Relaxed point defects in Na2AgSb (Cmcm)

Each is one defect in a periodic cell, named by the atoms that it adds and removes. Nearby atoms may have rearranged, and its site needn't be the most stable one. Unless it was free, the lattice is the bulk crystal's, which may come from another functional.

One Na vacancy (Ag16Na31Sb16), relaxed in r2SCAN+rVV10:
63
Lattice="9.1622 -7.8656 0 -9.1622 -7.8656 0 0 23.5968 -11.4025" pbc="T T T"
Ag -0.022 15.759 -11.391
Ag -4.529 19.669 -11.396
Sb 0.012 5.567 -9.977
Sb -4.511 9.528 -9.977
Sb 4.644 9.515 -9.977
Na -1.27 10.549 -9.977
Sb 0 13.464 -9.977
Na -6.209 14.6 -9.977
Na -2.95 14.578 -9.977
Na 2.959 14.573 -9.977
Na 6.22 14.564 -9.977
Na -1.591 18.486 -9.977
Na 1.669 18.508 -9.977
Ag -4.555 11.819 -8.551
Ag 4.633 11.804 -8.558
Ag -0.022 15.759 -8.563
Ag -0.015 7.848 -8.527
Na 2.899 9.129 -7.298
Na 1.656 12.817 -7.266
Na -1.641 12.945 -7.155
Sb 0.008 2.307 -7.113
Na -1.634 5.101 -7.121
Na 1.622 5.111 -7.109
Sb -4.588 6.234 -7.128
Sb 4.559 6.244 -7.115
Na -6.209 9.036 -7.136
Na -2.973 9.048 -7.128
Na 6.199 9.037 -7.142
Sb -0.05 10.118 -7.051
Ag -0.005 -0.02 -5.727
Ag -4.601 3.936 -5.709
Ag 4.559 3.935 -5.697
Ag -0.046 7.821 -5.665
Na -1.656 -5.115 -4.264
Na 1.609 -5.129 -4.292
Sb -0.011 -2.332 -4.32
Na -6.24 -1.162 -4.26
Na -2.964 -1.167 -4.282
Na 2.922 -1.162 -4.292
Na 6.199 -1.167 -4.27
Sb -4.61 1.639 -4.294
Sb 4.553 1.639 -4.258
Na 1.609 2.736 -4.26
Na -1.656 2.75 -4.288
Sb -0.011 5.534 -4.232
Ag 4.559 -3.93 -2.855
Ag -0.046 -0.045 -2.887
Ag -0.005 -7.886 -2.825
Ag -4.601 -3.93 -2.843
Sb -0.05 2.252 -1.501
Na -1.641 -10.652 -1.396
Na -2.964 -6.694 -1.409
Na 2.953 -6.695 -1.416
Na 6.19 -6.683 -1.424
Sb 0.008 -5.559 -1.439
Na -1.634 -2.764 -1.431
Na 1.622 -2.755 -1.443
Sb -4.588 -1.631 -1.424
Sb 4.559 -1.622 -1.437
Na 1.656 -10.78 -1.286
Na -6.263 -6.602 -1.254
Ag -4.555 -11.778 -0.001
Ag -0.015 -0.018 -0.024
